Relaxed point defects in InScO6Sr4Se2Cu2 (P21/m)

Each is one defect in a periodic cell, named by the atoms that it adds and removes. Nearby atoms may have rearranged, and its site needn't be the most stable one. Unless it was free, the lattice is the bulk crystal's, which may come from another functional.

Sr in place of one Se atom (Cu16In8O48Sc8Se15Sr33, charge +4), relaxed in r2SCAN:
128
Lattice="-11.6433 0 -0.0062 -5.8217 11.5784 -0.0031 0.0192 0 -15.7308" pbc="T T T"
Cu -13.196 5.837 -15.735
Cu -10.136 8.917 -15.727
Cu -13.071 11.33 -15.734
Sr -8.717 4.321 -15.376
Se -2.888 4.345 -14.258
Se -14.524 10.032 -14.299
Se -8.71 10.247 -14.291
Se -11.676 7.262 -14.055
Se -5.779 7.27 -14.053
Se -11.663 1.401 -14.041
Se -5.775 1.392 -14.031
Sr -8.716 1.253 -12.692
Sr -2.882 1.438 -12.687
Sr -11.771 4.333 -12.706
Sr -5.675 4.334 -12.722
Sr -14.529 7.231 -12.71
Sr -8.718 7.403 -12.737
Sr -11.64 10.135 -12.69
Sr -5.814 10.146 -12.686
O -10.119 2.927 -11.529
O -10.13 5.75 -11.46
O -7.307 2.919 -11.427
O -7.3 5.753 -11.397
O -4.314 2.913 -11.289
O -15.984 8.686 -11.321
O -10.148 8.731 -11.293
O -1.466 2.915 -11.156
O -4.324 5.76 -11.194
O -13.094 8.68 -11.176
O -7.299 8.724 -11.173
O -10.168 11.576 -11.159
O -13.099 5.753 -11.092
O -15.973 11.531 -11.134
O -1.452 0.004 -11.047
O -13.124 11.54 -11.033
In -11.594 1.478 -10.861
In -5.838 1.472 -10.889
Sc -8.722 4.338 -10.939
In -11.592 7.21 -10.916
In -5.836 7.214 -10.946
Sc -2.906 4.333 -10.806
Sc -14.554 10.067 -10.788
Sc -8.73 10.161 -10.802
Sr -8.771 1.538 -9.166
Sr -3.057 1.562 -9.173
Sr -11.536 4.317 -9.173
Sr -5.731 4.301 -9.167
Sr -14.686 7.244 -9.17
Sr -8.768 7.347 -9.156
Sr -11.546 9.976 -9.197
Sr -5.738 9.976 -9.193
O -8.833 4.234 -8.983
O -3.114 4.203 -8.866
O -11.318 7.316 -8.858
O -5.712 7.338 -8.868
O -14.761 9.822 -8.861
O -8.92 9.947 -8.863
O -11.279 1.806 -8.837
O -5.692 1.766 -8.837
O -11.871 4.565 -6.876
O -6.052 4.592 -6.868
O -11.86 10.33 -6.89
O -6.047 10.381 -6.893
O -8.541 1.219 -6.822
O -2.72 1.348 -6.809
O -14.364 7.013 -6.804
O -8.54 7.054 -6.802
Sr -11.707 1.371 -6.576
Sr -8.612 4.454 -6.605
Sr -11.717 7.127 -6.554
Sr -5.913 1.328 -6.549
Sr -2.8 4.4 -6.52
Sr -5.901 7.135 -6.535
Sr -14.449 10.166 -6.537
Sr -8.625 10.253 -6.521
Sc -8.718 1.415 -4.885
Sc -2.892 1.461 -4.852
Sc -14.538 7.207 -4.858
Sc -8.714 7.244 -4.864
In -11.648 4.348 -4.829
In -5.813 4.347 -4.827
In -11.643 10.131 -4.829
In -5.818 10.144 -4.839
O -10.164 2.865 -4.616
O -15.983 8.66 -4.629
O -4.332 0.023 -4.525
O -7.286 2.86 -4.512
O -4.336 2.891 -4.524
O -10.163 5.815 -4.495
O -13.122 8.658 -4.506
O -10.155 8.67 -4.544
O -7.294 8.673 -4.465
O -10.152 0.013 -4.447
O -1.486 0.025 -4.389
O -1.469 2.888 -4.429
O -7.289 5.822 -4.366
O -4.337 5.797 -4.433
O -7.3 0.016 -4.346
O -13.117 5.799 -4.328
Sr -8.743 4.319 -3.15
Sr -11.654 1.435 -3.048
Sr -5.78 1.435 -3.047
Sr -11.654 7.271 -3.042
Sr -5.78 7.276 -3.045
Sr -14.554 10.113 -2.97
Sr -8.732 10.143 -2.969
Sr -2.915 4.341 -2.934
Se -11.624 10.118 -1.491
Se -5.816 10.128 -1.48
Se -2.916 1.429 -1.43
Se -14.568 7.269 -1.44
Se -8.729 1.538 -1.294
Se -11.504 4.332 -1.257
Se -5.963 4.327 -1.254
Se -8.737 7.142 -1.299
Cu -10.757 2.235 -0.204
Cu -6.696 2.227 -0.203
Cu -10.754 6.432 -0.209
Cu -6.72 6.427 -0.212
Cu -4.554 0.161 -0.009
Cu -1.247 0.166 -0.01
Cu -4.259 2.895 -0.008
Cu -1.563 2.881 -0.006
Cu -4.264 5.797 -0.005
Cu -12.911 8.536 -0.013
Cu -4.573 8.522 -0.013
Cu -7.308 8.924 -0.006
Cu -15.975 11.337 -0.01

Sr in place of one Se atom (Cu16In8O48Sc8Se15Sr33, charge -2), loosely relaxed in r2SCAN:
128
Lattice="-11.6433 0 -0.0062 -5.8217 11.5784 -0.0031 0.0192 0 -15.7308" pbc="T T T"
Cu -3.862 2.507 -15.538
Cu -1.975 0.632 -15.44
Cu -10.861 3.941 -15.362
Cu -12.775 5.373 -15.33
Sr -10.728 1.171 -15.056
Cu -12.99 2.904 -15.129
Se -11.774 7.37 -14.35
Se -5.786 1.462 -14.294
Se -8.689 4.23 -14.341
Se -8.705 10.135 -14.345
Se -3.137 4.45 -14.239
Se -5.888 7.216 -14.225
Se -14.498 10.285 -13.977
Sr -14.559 7.236 -12.784
Sr -8.756 7.216 -12.824
Sr -11.6 10.155 -12.757
Sr -2.92 1.477 -12.696
Sr -5.835 4.322 -12.742
Sr -5.847 10.028 -12.725
Sr -11.657 4.407 -12.6
Sr -8.493 1.528 -12.497
In -11.563 1.438 -11.774
O -10.129 5.811 -11.335
O -7.285 5.769 -11.28
O -4.346 5.777 -11.306
O -15.979 8.683 -11.259
O -10.152 8.71 -11.337
O -10.134 11.549 -11.35
O -4.358 2.936 -11.22
O -13.101 8.694 -11.2
O -7.31 8.666 -11.236
O -7.261 11.52 -11.157
O -1.479 2.925 -11.061
O -13.147 5.815 -11.144
O -15.907 11.535 -11.123
O -13.05 11.558 -11.058
O -10.074 2.941 -11.012
O -7.233 2.934 -10.905
In -11.62 7.24 -10.878
In -5.829 7.234 -10.899
Sc -8.721 10.126 -10.923
Sc -2.929 4.353 -10.84
Sc -14.532 10.104 -10.822
In -5.731 1.431 -10.719
Sc -8.721 4.417 -10.75
Sr -9.061 1.35 -9.196
Sr -2.721 1.351 -9.198
Sr -11.607 3.948 -9.204
Sr -5.718 4.45 -9.174
Sr -14.687 7.175 -9.217
Sr -8.827 7.274 -9.159
Sr -11.481 10.123 -9.183
Sr -5.777 10.497 -9.235
O -8.825 10.187 -8.952
O -3.097 4.483 -8.879
O -14.765 10.156 -8.875
O -11.531 1.394 -8.768
O -8.916 4.685 -8.827
O -5.62 6.98 -8.842
O -11.328 7.435 -8.844
O -5.306 1.143 -8.737
O -11.894 4.131 -6.862
O -6.1 4.098 -6.897
O -14.416 7.37 -6.86
O -11.906 9.877 -6.901
O -6.059 10.021 -6.879
O -2.633 1.521 -6.789
O -8.57 1.594 -6.838
O -8.452 7.593 -6.825
Sr -11.761 7.269 -6.566
Sr -5.902 7.429 -6.562
Sr -14.447 10.029 -6.564
Sr -8.614 10.158 -6.567
Sr -5.882 1.539 -6.528
Sr -2.78 4.216 -6.509
Sr -8.674 4.269 -6.507
Sr -11.728 1.537 -6.434
Sc -8.726 1.45 -4.878
O -10.176 5.884 -4.879
Sc -14.578 7.217 -4.905
Sc -8.718 7.294 -4.903
In -11.639 10.108 -4.867
Sc -2.918 1.445 -4.824
In -5.851 4.347 -4.842
In -11.637 4.368 -4.772
In -5.841 10.15 -4.798
O -4.369 0.01 -4.728
O -10.183 0.036 -4.583
O -4.351 2.895 -4.623
O -13.179 5.808 -4.577
O -4.388 5.822 -4.587
O -15.998 8.674 -4.603
O -13.124 11.575 -4.565
O -10.141 2.878 -4.544
O -7.338 5.817 -4.546
O -13.128 8.632 -4.466
O -1.482 0.019 -4.412
O -7.312 2.866 -4.396
O -1.492 2.869 -4.421
O -10.152 8.691 -4.441
O -7.279 8.675 -4.331
Sr -14.545 10.096 -3.131
Sr -5.867 1.423 -3
Sr -5.826 7.2 -2.994
Sr -11.668 7.278 -3.022
Sr -11.686 1.495 -2.949
Sr -8.709 4.338 -2.949
Sr -2.932 4.335 -2.936
Sr -8.744 10.122 -2.935
Se -11.578 4.497 -1.91
Se -3.102 1.381 -1.802
Se -8.685 1.306 -1.534
Se -5.863 4.296 -1.533
Se -14.567 7.223 -1.472
Se -8.672 7.24 -1.492
Se -11.684 10.084 -1.489
Se -5.768 10.195 -1.378
Cu -15.265 10.478 -0.399
Cu -10.377 6.224 -0.216
Cu -4.647 8.274 -0.201
Cu -7.291 2.784 -0.052
Cu -4.536 5.727 -0.095
Cu -10.268 11.537 -0.088
Cu -7.194 0.002 -0.006
Cu -7.253 5.693 -0.009
Cu -7.277 8.684 -0.006
Cu -13.356 8.842 -0.023
Cu -10.143 8.76 -0.012

Sr in place of one Se atom (Cu16In8O48Sc8Se15Sr33, charge -4), relaxed in r2SCAN:
128
Lattice="-11.6433 0 -0.0062 -5.8217 11.5784 -0.0031 0.0192 0 -15.7308" pbc="T T T"
Cu -9.426 2.554 -15.55
Cu -9.708 5.055 -15.635
Cu -5.294 5.122 -15.528
Cu -5.165 2.69 -15.436
Cu -7.573 6.161 -15.435
Se -2.915 4.286 -14.526
Se -11.63 1.362 -14.314
Se -11.619 7.305 -14.317
Se -5.721 7.346 -14.292
Se -14.505 10.097 -14.334
Se -8.773 10.191 -14.266
Se -6.116 1.718 -13.301
Sr -8.268 4.027 -13.307
Sr -11.675 4.328 -12.965
Sr -14.482 7.255 -12.895
Sr -8.753 7.375 -12.886
Sr -8.899 1.024 -12.839
Sr -2.967 1.456 -12.811
Sr -5.843 10.1 -12.85
Sr -11.661 10.218 -12.816
Sr -5.322 4.456 -12.732
O -9.915 2.899 -11.498
O -10.024 5.712 -11.53
O -7.2 5.528 -11.42
O -13.009 5.728 -11.397
O -13.036 2.93 -11.313
O -10.186 8.727 -11.313
O -4.4 8.664 -11.324
O -10.132 11.555 -11.278
O -4.151 5.843 -11.195
O -13.144 8.638 -11.203
O -7.323 8.63 -11.2
O -16.064 11.452 -11.201
In -11.576 7.188 -11.082
O -7.267 11.566 -11.128
In -11.578 1.495 -10.974
In -5.833 7.16 -11.016
Sc -8.737 10.147 -10.952
O -4.23 2.983 -10.924
O -13.199 11.481 -10.917
Sc -2.753 4.364 -10.808
Sc -14.589 10.013 -10.837
In -5.888 1.506 -10.716
Sc -8.725 4.353 -10.516
O -7.34 2.972 -10.004
Sr -5.816 9.967 -9.291
Sr -8.862 1.187 -9.17
Sr -2.966 1.284 -9.213
Sr -5.538 4.473 -9.17
Sr -14.517 7.239 -9.198
Sr -8.914 7.375 -9.155
Sr -11.52 10.135 -9.231
Sr -11.683 4.463 -9.088
O -11.532 7.168 -8.968
O -8.856 10.092 -8.97
O -11.364 1.688 -8.906
O -2.758 4.621 -8.865
O -5.747 7.094 -8.917
O -14.856 9.979 -8.883
O -9.237 4.892 -8.754
O -5.355 1.005 -8.75
O -6.142 9.87 -6.983
O -8.493 1.517 -6.869
O -2.603 1.545 -6.855
O -5.948 4.124 -6.918
O -11.827 9.871 -6.894
O -11.918 4.316 -6.81
O -14.235 7.382 -6.839
O -8.722 7.529 -6.825
Sr -11.664 7.296 -6.551
Sr -5.891 1.528 -6.515
Sr -11.701 1.621 -6.533
Sr -8.568 4.196 -6.538
Sr -5.998 7.272 -6.53
Sr -14.405 10.026 -6.503
Sr -8.684 10.084 -6.532
Sr -2.813 4.319 -6.443
O -10.298 0.101 -4.891
Sc -8.736 1.406 -4.876
Sc -2.874 1.439 -4.886
O -4.452 5.98 -4.904
Sc -14.524 7.236 -4.886
Sc -8.756 7.264 -4.854
In -5.827 10.112 -4.931
In -5.795 4.357 -4.801
O -7.429 5.74 -4.805
In -11.629 10.114 -4.801
O -4.406 0.098 -4.692
O -4.21 2.942 -4.652
O -10.099 2.953 -4.684
In -11.652 4.37 -4.736
O -7.265 2.798 -4.561
O -15.888 8.768 -4.568
O -13.193 11.49 -4.584
O -10.263 5.914 -4.533
O -7.225 8.599 -4.475
O -10.09 8.754 -4.514
O -7.347 11.509 -4.541
O -13.043 2.807 -4.436
O -13.241 5.724 -4.421
O -13.043 8.584 -4.421
Sr -11.674 1.371 -2.99
Sr -5.845 1.476 -2.974
Sr -8.733 4.322 -3.001
Sr -5.772 7.302 -2.98
Sr -11.646 7.222 -2.885
Sr -14.484 10.029 -2.921
Sr -8.714 10.13 -2.94
Sr -2.857 4.254 -2.832
Se -5.789 4.461 -2.097
Se -8.887 1.263 -1.899
Se -2.822 1.346 -1.574
Se -8.688 7.298 -1.629
Se -11.598 10.044 -1.553
Se -11.592 4.32 -1.452
Se -14.561 7.202 -1.488
Se -5.802 10.095 -1.451
Cu -4.936 0.431 -0.379
Cu -10.07 0.016 -0.096
Cu -1.395 2.739 -0.107
Cu -7.341 3.798 -0.101
Cu -15.909 8.69 -0.064
Cu -13.092 8.668 -0.102
Cu -10.12 8.676 -0.093
Cu -7.182 1.388 -0.024
Cu -13.006 5.817 -0.033
Cu -7.423 8.758 -0.025
Cu -7.325 11.544 -0.017

Sr in place of one Se atom (Cu16In8O48Sc8Se15Sr33, charge +1, atomic moments summing to 0.6 μB), relaxed in r2SCAN:
128
Lattice="-11.6433 0 -0.0062 -5.8217 11.5784 -0.0031 0.0192 0 -15.7308" pbc="T T T"
Cu -10.045 3.124 -15.724
Cu -7.382 3.125 -15.723
Cu -10.071 5.578 -15.718
Cu -7.404 5.571 -15.727
Cu -4.421 8.634 -15.731
Se -2.887 4.343 -14.426
Se -11.586 1.457 -14.308
Se -5.875 1.484 -14.302
Se -11.58 7.209 -14.303
Se -5.87 7.221 -14.305
Se -14.52 10.04 -14.285
Se -8.722 10.223 -14.283
Sr -8.713 4.343 -13.448
Sr -11.861 4.337 -12.852
Sr -5.569 4.344 -12.873
Sr -8.72 1.195 -12.824
Sr -2.886 1.45 -12.817
Sr -14.525 7.229 -12.825
Sr -8.713 7.486 -12.824
Sr -11.633 10.13 -12.81
Sr -5.813 10.13 -12.807
O -10.087 2.967 -11.56
O -10.081 5.711 -11.573
O -7.336 2.964 -11.483
O -7.331 5.72 -11.462
O -4.353 0.008 -11.268
O -4.308 2.914 -11.306
O -4.302 5.769 -11.31
O -10.165 8.73 -11.3
O -4.349 8.672 -11.27
O -15.99 11.524 -11.298
O -1.47 2.913 -11.194
O -13.108 5.763 -11.193
O -7.291 8.721 -11.158
O -13.114 11.541 -11.163
O -1.449 0.01 -11.099
O -13.089 8.67 -11.119
In -11.574 1.499 -10.969
In -5.852 1.501 -10.991
In -11.571 7.178 -10.971
In -5.847 7.184 -10.991
Sc -2.903 4.339 -10.852
Sc -14.556 10.079 -10.877
Sc -8.738 10.179 -10.87
Sc -8.723 4.338 -10.738
Sr -11.57 10.126 -9.254
Sr -5.744 10.123 -9.252
Sr -3.05 1.481 -9.218
Sr -14.688 7.208 -9.224
Sr -8.777 1.332 -9.128
Sr -11.582 4.334 -9.133
Sr -5.69 4.337 -9.126
Sr -8.774 7.359 -9.129
O -11.285 1.639 -8.899
O -5.714 1.604 -8.897
O -3.093 4.343 -8.894
O -11.279 7.035 -8.902
O -5.703 7.079 -8.897
O -8.953 10.09 -8.917
O -14.763 10.171 -8.922
O -8.87 4.334 -8.842
O -14.335 7.245 -6.857
O -11.882 10.068 -6.922
O -6.064 10.211 -6.92
O -8.519 1.377 -6.782
O -2.704 1.434 -6.849
O -11.885 4.341 -6.842
O -6.058 4.348 -6.826
O -8.516 7.296 -6.784
Sr -11.716 1.479 -6.539
Sr -5.913 1.516 -6.501
Sr -2.804 4.336 -6.471
Sr -11.709 7.2 -6.541
Sr -5.91 7.166 -6.5
Sr -14.443 10.11 -6.52
Sr -8.626 10.144 -6.517
Sr -8.631 4.337 -6.423
Sc -2.894 1.436 -4.867
Sc -14.535 7.247 -4.876
Sc -8.719 1.424 -4.811
In -11.646 4.34 -4.75
Sc -8.717 7.258 -4.813
In -11.645 10.123 -4.837
In -5.823 10.137 -4.836
In -5.818 4.341 -4.728
O -4.343 0.013 -4.597
O -10.154 2.868 -4.56
O -4.336 2.86 -4.59
O -10.152 5.811 -4.571
O -4.333 5.821 -4.596
O -15.987 8.668 -4.608
O -10.163 0.009 -4.51
O -13.124 5.823 -4.455
O -10.162 8.671 -4.514
O -7.286 0.01 -4.408
O -1.477 0.019 -4.432
O -7.304 2.865 -4.42
O -1.484 2.861 -4.45
O -7.302 5.82 -4.416
O -13.121 8.666 -4.437
O -7.287 8.674 -4.41
Sr -11.639 1.434 -2.946
Sr -5.816 1.431 -2.941
Sr -8.735 4.343 -2.888
Sr -2.907 4.342 -2.946
Sr -11.639 7.245 -2.949
Sr -5.815 7.256 -2.941
Sr -14.557 10.124 -2.938
Sr -8.734 10.139 -2.935
Se -11.706 4.338 -1.568
Se -5.747 4.352 -1.566
Se -2.926 1.41 -1.475
Se -14.56 7.277 -1.479
Se -11.637 10.133 -1.469
Se -8.729 1.441 -1.384
Se -8.752 7.249 -1.392
Se -5.814 10.129 -1.449
Cu -13.057 2.816 -0.1
Cu -4.417 2.823 -0.098
Cu -13.05 5.865 -0.103
Cu -4.41 5.869 -0.094
Cu -1.387 0.047 -0.007
Cu -4.462 0.059 -0.009
Cu -13.011 8.634 -0.02
Cu -10.203 8.763 -0.006
Cu -7.312 8.765 -0.007
Cu -15.984 11.5 -0.012
Cu -13.097 11.5 -0.007

Sr in place of one Se atom (Cu16In8O48Sc8Se15Sr33, charge +3, atomic moments summing to 0.3 μB), relaxed in r2SCAN:
128
Lattice="-11.6433 0 -0.0062 -5.8217 11.5784 -0.0031 0.0192 0 -15.7308" pbc="T T T"
Cu -4.238 2.898 -15.73
Cu -1.542 2.884 -15.73
Cu -13.195 5.825 -15.726
Cu -10.135 8.901 -15.725
Cu -7.267 8.894 -15.731
Cu -15.959 11.344 -15.736
Cu -13.064 11.341 -15.728
Sr -8.714 4.331 -15.462
Se -14.519 10.059 -14.285
Se -8.706 10.225 -14.294
Se -2.886 4.345 -14.244
Se -11.666 1.401 -14.058
Se -11.685 7.265 -14.065
Se -5.777 7.269 -14.089
Se -5.768 1.394 -14.044
Sr -8.716 1.347 -12.701
Sr -2.887 1.441 -12.701
Sr -11.696 4.339 -12.704
Sr -5.76 4.343 -12.715
Sr -14.537 7.229 -12.721
Sr -8.714 7.309 -12.727
Sr -11.636 10.134 -12.706
Sr -5.815 10.14 -12.703
O -10.145 2.91 -11.393
O -7.293 2.906 -11.291
O -4.323 2.916 -11.309
O -10.155 5.765 -11.294
O -15.979 8.697 -11.332
O -10.15 8.717 -11.313
O -1.471 2.914 -11.173
O -7.286 5.77 -11.204
O -4.331 5.764 -11.201
O -13.105 8.692 -11.204
O -7.293 8.714 -11.191
O -15.976 11.54 -11.162
O -10.16 11.563 -11.177
O -13.108 5.76 -11.101
O -13.117 11.546 -11.062
O -7.282 11.567 -11.076
In -11.618 1.457 -10.862
In -5.818 1.456 -10.879
Sc -8.725 4.336 -10.925
In -11.62 7.229 -10.896
In -5.815 7.233 -10.904
Sc -2.911 4.334 -10.826
Sc -14.552 10.092 -10.817
Sc -8.73 10.137 -10.824
Sr -8.8 1.552 -9.186
Sr -3.028 1.556 -9.174
Sr -11.532 4.275 -9.195
Sr -5.748 4.273 -9.189
Sr -14.662 7.273 -9.171
Sr -8.799 7.32 -9.182
Sr -11.549 10 -9.192
Sr -5.735 10.001 -9.19
O -8.867 4.198 -8.95
O -3.112 4.188 -8.879
O -14.745 9.863 -8.878
O -8.913 9.941 -8.877
O -11.344 1.744 -8.822
O -5.619 1.724 -8.824
O -11.37 7.413 -8.837
O -5.628 7.416 -8.838
O -11.87 4.575 -6.884
O -6.046 4.593 -6.876
O -11.865 10.345 -6.881
O -6.047 10.369 -6.881
O -8.541 1.231 -6.821
O -2.715 1.317 -6.804
O -14.37 7.018 -6.798
O -8.537 7.052 -6.809
Sr -11.715 1.353 -6.557
Sr -8.61 4.444 -6.6
Sr -5.904 1.333 -6.544
Sr -2.802 4.406 -6.537
Sr -11.724 7.136 -6.547
Sr -5.894 7.143 -6.538
Sr -14.447 10.178 -6.546
Sr -8.626 10.235 -6.534
Sc -8.717 1.417 -4.881
Sc -2.893 1.452 -4.852
Sc -14.538 7.21 -4.853
Sc -8.714 7.238 -4.867
In -11.649 4.346 -4.835
In -5.813 4.348 -4.831
In -11.643 10.132 -4.825
In -5.819 10.138 -4.828
O -10.167 2.864 -4.603
O -15.981 8.66 -4.616
O -10.157 8.665 -4.558
O -10.154 0.013 -4.456
O -4.331 0.018 -4.512
O -7.286 2.862 -4.515
O -4.338 2.885 -4.545
O -10.163 5.812 -4.5
O -13.121 8.659 -4.503
O -7.296 8.668 -4.465
O -1.485 0.02 -4.381
O -1.469 2.881 -4.44
O -7.288 5.821 -4.361
O -4.335 5.796 -4.436
O -7.301 0.017 -4.346
O -13.117 5.799 -4.334
Sr -8.744 4.319 -3.148
Sr -11.657 1.431 -3.04
Sr -5.778 1.435 -3.043
Sr -11.654 7.268 -3.038
Sr -5.776 7.276 -3.04
Sr -14.554 10.115 -2.962
Sr -8.733 10.137 -2.961
Sr -2.912 4.337 -2.935
Se -11.622 10.118 -1.493
Se -5.817 10.129 -1.487
Se -2.917 1.43 -1.436
Se -14.564 7.27 -1.442
Se -8.728 1.511 -1.326
Se -11.536 4.331 -1.302
Se -5.92 4.32 -1.305
Se -8.748 7.166 -1.335
Cu -6.71 6.417 -0.272
Cu -10.76 2.24 -0.23
Cu -6.695 2.235 -0.22
Cu -10.766 6.428 -0.226
Cu -1.27 0.144 -0.008
Cu -4.545 0.155 -0.008
Cu -4.26 5.796 -0.001
Cu -12.922 8.557 -0.017
Cu -4.531 8.568 -0.006

Sr in place of one Se atom (Cu16In8O48Sc8Se15Sr33, charge -1, atomic moments summing to 0.6 μB), loosely relaxed in r2SCAN:
128
Lattice="-11.6433 0 -0.0062 -5.8217 11.5784 -0.0031 0.0192 0 -15.7308" pbc="T T T"
Cu -4.026 2.66 -15.635
Cu -12.864 5.53 -15.637
Cu -1.945 0.555 -15.527
Cu -10.897 3.899 -15.45
Cu -13.054 2.875 -15.254
Sr -10.695 1.105 -15.043
Se -5.819 1.474 -14.291
Se -8.789 4.23 -14.344
Se -3.01 4.439 -14.263
Se -11.734 7.335 -14.324
Se -8.677 10.157 -14.337
Se -5.923 7.177 -14.202
Se -14.469 10.279 -13.97
Sr -14.548 7.239 -12.765
Sr -8.755 7.213 -12.79
Sr -2.897 1.469 -12.719
Sr -5.82 4.317 -12.741
Sr -5.831 10.015 -12.684
Sr -11.593 10.15 -12.743
Sr -11.668 4.4 -12.642
Sr -8.494 1.512 -12.473
In -11.558 1.431 -11.766
O -10.119 11.549 -11.357
O -4.335 2.925 -11.267
O -10.145 5.787 -11.319
O -7.286 5.763 -11.301
O -4.337 5.76 -11.329
O -10.143 8.705 -11.331
O -13.138 5.806 -11.154
O -15.965 8.67 -11.236
O -13.091 8.692 -11.2
O -7.297 8.66 -11.203
O -7.255 11.515 -11.151
O -1.464 2.924 -11.082
O -15.901 11.521 -11.121
O -13.033 11.55 -11.053
O -10.069 2.927 -11.018
O -7.213 2.94 -10.944
Sc -2.916 4.34 -10.852
In -11.617 7.235 -10.874
In -5.82 7.214 -10.89
Sc -8.712 10.125 -10.91
Sc -8.715 4.403 -10.763
Sc -14.519 10.103 -10.809
In -5.715 1.433 -10.744
Sr -9.067 1.352 -9.183
Sr -2.71 1.359 -9.202
Sr -11.595 3.974 -9.224
Sr -5.715 4.418 -9.17
Sr -14.676 7.165 -9.208
Sr -8.829 7.265 -9.154
Sr -11.476 10.136 -9.179
Sr -5.771 10.471 -9.227
O -3.092 4.464 -8.89
O -14.747 10.171 -8.862
O -8.837 10.182 -8.94
O -11.539 1.386 -8.789
O -8.883 4.667 -8.838
O -5.604 6.959 -8.837
O -11.336 7.417 -8.839
O -5.314 1.199 -8.749
O -11.884 4.147 -6.884
O -6.085 4.109 -6.891
O -14.392 7.371 -6.855
O -11.884 9.914 -6.895
O -6.067 10.011 -6.878
O -2.639 1.526 -6.785
O -8.603 1.632 -6.828
O -8.474 7.54 -6.813
Sr -11.74 7.293 -6.562
Sr -5.908 7.407 -6.564
Sr -14.438 10.038 -6.556
Sr -8.619 10.137 -6.563
Sr -11.72 1.526 -6.46
Sr -5.886 1.534 -6.534
Sr -2.788 4.225 -6.529
Sr -8.649 4.281 -6.523
Sc -8.738 1.47 -4.869
Sc -14.565 7.224 -4.906
Sc -8.715 7.288 -4.882
In -11.636 10.127 -4.857
Sc -2.911 1.452 -4.829
In -5.846 4.348 -4.841
In -11.646 4.369 -4.812
O -10.167 5.863 -4.777
In -5.838 10.15 -4.803
O -4.359 0.02 -4.673
O -10.182 0.038 -4.592
O -7.303 0.019 -4.57
O -4.357 2.889 -4.602
O -13.155 5.821 -4.556
O -4.37 5.817 -4.586
O -15.993 8.671 -4.587
O -10.165 2.893 -4.497
O -7.317 5.826 -4.53
O -13.124 8.649 -4.46
O -10.152 8.695 -4.47
O -1.48 0.027 -4.403
O -7.32 2.885 -4.398
O -1.494 2.889 -4.419
O -7.286 8.682 -4.335
Sr -14.538 10.12 -3.134
Sr -5.871 1.437 -3.002
Sr -11.69 1.503 -2.957
Sr -8.73 4.358 -2.964
Sr -2.951 4.351 -2.97
Sr -5.819 7.206 -3.007
Sr -11.649 7.297 -3.023
Sr -8.754 10.142 -2.948
Se -11.647 4.533 -1.843
Se -3.097 1.428 -1.741
Se -8.688 1.344 -1.554
Se -5.863 4.298 -1.484
Se -8.68 7.255 -1.51
Se -11.668 10.11 -1.469
Se -14.539 7.219 -1.415
Se -5.776 10.178 -1.387
Cu -15.308 10.351 -0.375
Cu -4.702 8.19 -0.191
Cu -10.273 6.199 -0.107
Cu -7.286 0.002 -0.021
Cu -7.349 2.808 -0.014
Cu -7.337 5.701 -0.008
Cu -4.529 5.677 -0.008
Cu -7.285 8.679 -0.004
Cu -13.286 8.843 -0.014
Cu -10.136 8.762 -0.009
Cu -10.282 11.576 -0.01
